Relaxed surfaces of TiSbTe (Immm)

Miller indices refer to the conventional cell with roughly a = 3.8 Å, b = 5.7 Å, c = 13.1 Å. A slab's termination, or an adsorbate's site, needn't be the most stable one. Unless it was free, the lattice is the bulk crystal's, which may come from another functional.

A (011) slab (4 Sb, 4 Te and 4 Ti atoms), relaxed in r2SCAN:
12
Lattice="3.771 0 0 1.8855 7.1158 0 0 0 22.9214" pbc="T T F"
Te 3.771 4.618 7.296
Sb 3.771 0.677 7.409
Ti 1.886 2.86 8.367
Ti 3.771 6.672 9.434
Sb 3.771 1.613 10.062
Te 1.886 4.8 10.418
Te 3.771 6.863 12.503
Sb 3.771 2.935 12.859
Ti 1.886 4.991 13.487
Ti 1.886 1.688 14.555
Sb 3.771 3.87 15.513
Te 1.886 7.045 15.625

A (011) slab with F added as an adsorbate (1 F, 8 Sb, 8 Te and 8 Ti atoms), relaxed in r2SCAN with the first 12 atoms held:
25
Lattice="1.8855 7.1158 0 -7.542 0 0 0 0 22.9214" pbc="T T F"
Te -3.771 4.618 6.046
Te 0 4.618 6.046
Sb -3.771 0.677 6.159
Sb 0 0.677 6.159
Ti -5.657 2.86 7.117
Ti -1.886 2.86 7.117
Ti -3.771 6.672 8.184
Ti 0 6.672 8.184
Sb -3.771 1.613 8.812
Sb 0 1.613 8.812
Te -5.657 4.8 9.168
Te -1.886 4.8 9.168
Te 0.018 6.872 11.216
Te -3.786 6.88 11.274
Sb -3.799 2.887 11.672
Sb 0.024 2.893 11.661
Ti -1.882 5.01 12.11
Ti -5.659 4.972 12.205
Ti -1.877 1.663 13.329
Ti -5.671 1.73 13.617
Sb -3.585 4.021 14.247
Sb -0.158 4.018 14.249
Te -5.702 6.923 14.327
Te -1.838 6.938 14.312
F -5.648 2.026 15.403

A (011) slab with F added as an adsorbate (1 F, 8 Sb, 8 Te and 8 Ti atoms), relaxed in r2SCAN with the first 12 atoms held:
25
Lattice="1.8855 7.1158 0 -7.542 0 0 0 0 22.9214" pbc="T T F"
Te -3.771 4.618 6.046
Te 0 4.618 6.046
Sb -3.771 0.677 6.159
Sb 0 0.677 6.159
Ti -5.657 2.86 7.117
Ti -1.886 2.86 7.117
Ti -3.771 6.672 8.184
Ti 0 6.672 8.184
Sb -3.771 1.613 8.812
Sb 0 1.613 8.812
Te -5.657 4.8 9.168
Te -1.886 4.8 9.168
Te -3.771 6.844 11.249
Te 0.007 6.885 11.294
Sb 0.038 2.866 11.575
Sb -3.771 2.958 11.76
Ti -1.777 4.924 12.118
Ti -5.727 4.966 12.219
Ti -5.732 1.653 13.347
Ti -1.801 1.736 13.376
F -2.117 5.843 13.669
Sb 0.125 3.741 14.282
Te -5.674 6.953 14.387
Sb -3.724 3.798 14.553
Te -3.806 1.112 15.276
